Relaxed point defects in ThMo6Se6S2 (R-3)

Each is one defect in a periodic cell, named by the atoms that it adds and removes. Nearby atoms may have rearranged, and its site needn't be the most stable one. Unless it was free, the lattice is the bulk crystal's, which may come from another functional.

One Se vacancy (Mo24S8Se23Th4), relaxed in r2SCAN+rVV10:
59
Lattice="0 0 -11.5489 0 -10.9402 -3.8496 -9.4745 -5.4701 3.8496" pbc="T T T"
S -0.018 -10.918 -12.629
Se -1.832 -7.919 -12.519
Mo -6.252 -13.542 -12.376
Mo -3.864 -12.431 -12.379
Mo -1.503 -5.363 -12.351
Th -4.74 -8.224 -11.536
Mo -0.631 -9.551 -10.738
Se -8.273 -13.762 -10.583
Se -3.037 -10.586 -10.586
Se -3.55 -5.529 -10.606
S -4.754 -8.199 -8.746
Se -1.197 -8.134 -8.673
Se -6.555 -5.166 -8.67
Se -1.722 -3.094 -8.688
Mo -8.864 -12.386 -8.5
Se -6.489 -11.411 -8.549
Mo -1.503 -10.79 -8.525
Mo -8.586 -9.741 -8.481
Mo -4.096 -4.112 -8.533
Mo -5.615 -9.442 -6.863
Mo -3.229 -8.319 -6.878
Mo -5.39 -6.807 -6.872
Mo -0.872 -1.237 -6.905
Se -3.524 -10.971 -6.729
Se -7.757 -7.845 -6.728
Se -2.92 -5.76 -6.738
S -4.731 -2.738 -6.652
S -9.468 -11.008 -6.62
S -4.803 -13.661 -4.955
Se -6.557 -10.609 -4.786
Se -1.728 -8.547 -4.806
Se -5.952 -5.351 -4.776
Se -1.77 -2.434 -4.819
Mo -8.607 -15.152 -4.749
Mo -4.096 -9.56 -4.653
Mo -6.255 -8.047 -4.652
Mo -3.87 -6.936 -4.655
Th -4.555 -2.715 -3.879
Th -9.469 -10.936 -3.835
Mo -5.383 -12.29 -3.041
Mo -0.856 -6.73 -3.025
Mo -8.001 -5.539 -3.046
Mo -0.607 -4.109 -3.016
Se -7.751 -13.311 -2.928
Se -2.921 -11.247 -2.909
Se -8.285 -8.265 -2.906
Se -2.988 -5.113 -2.881
S -9.455 -16.392 -2.791
S -4.739 -8.185 -2.777
S -9.433 -10.956 -1.038
Se -5.932 -10.89 -0.954
Se -6.466 -5.796 -0.996
Se -1.176 -2.709 -0.945
Mo -8.815 -6.831 -0.834
Mo -5.617 -3.978 0.802
Mo -3.239 -2.869 0.79
Mo -7.935 -11.114 0.858
Se -7.639 -8.53 0.984
Th -9.473 -5.484 3.816
